Relaxed point defects in Mg2HgCdSe4 (I-42m)

Each is one defect in a periodic cell, named by the atoms that it adds and removes. Nearby atoms may have rearranged, and its site needn't be the most stable one. Unless it was free, the lattice is the bulk crystal's, which may come from another functional.

One Cd vacancy (Cd7Hg8Mg16Se32), relaxed in r2SCAN+rVV10:
63
Lattice="-12.0949 0 0 0 -12.0949 0 18.1423 18.1423 11.9448" pbc="T T T"
Cd -9.09 -9.09 0.058
Hg 0 -6.047 0.134
Cd -3.005 -3.005 0.058
Hg -6.047 0 0.134
Se 1.578 -1.578 1.308
Se -1.578 1.578 1.308
Se -4.558 -7.537 1.568
Se -7.537 -4.558 1.568
Se 1.486 -7.652 1.685
Se -1.486 -4.443 1.685
Se -4.443 -1.486 1.685
Se -7.652 1.486 1.685
Mg -2.987 -6.08 2.992
Mg 2.987 -6.014 2.992
Mg -6.08 -2.987 2.992
Mg 0.132 -2.856 2.959
Mg 2.856 -0.132 2.959
Mg -2.856 0.132 2.959
Mg -0.132 2.856 2.959
Mg -6.014 2.987 2.992
Se -4.525 -4.525 4.388
Se 1.564 -4.435 4.406
Se 4.435 -1.564 4.406
Se -0.855 -0.855 4.355
Se 0.855 0.855 4.355
Se -4.435 1.564 4.406
Se -1.564 4.435 4.406
Se 4.525 4.525 4.388
Cd 6.047 0 5.727
Cd 0 6.047 5.727
Cd 6.047 6.047 5.947
Hg 9.198 2.897 6.273
Hg 2.897 9.198 6.273
Hg 3.318 3.318 6.393
Hg 8.777 8.777 6.393
Se 10.788 1.307 7.482
Se 4.617 1.408 7.515
Se 1.408 4.617 7.515
Se 10.687 7.478 7.515
Se 7.478 10.687 7.515
Se 1.307 10.788 7.482
Se 7.539 4.556 7.555
Se 4.556 7.539 7.555
Mg 12.067 2.939 8.912
Mg 12.123 9.156 8.912
Mg 2.939 12.067 8.912
Mg 9.156 12.123 8.912
Mg 6.085 2.978 8.981
Mg 9.117 6.01 8.981
Mg 2.978 6.085 8.981
Mg 6.01 9.117 8.981
Se 4.482 4.482 10.312
Se 7.613 7.613 10.312
Se 10.671 4.53 10.375
Se 13.519 7.565 10.375
Se 10.528 10.528 10.397
Se 4.53 10.671 10.375
Se 7.565 13.519 10.375
Se 13.661 13.661 10.397
Hg 6.047 6.047 11.816
Cd 15.012 9.178 11.817
Cd 9.178 15.012 11.817
Hg 12.095 12.095 11.854
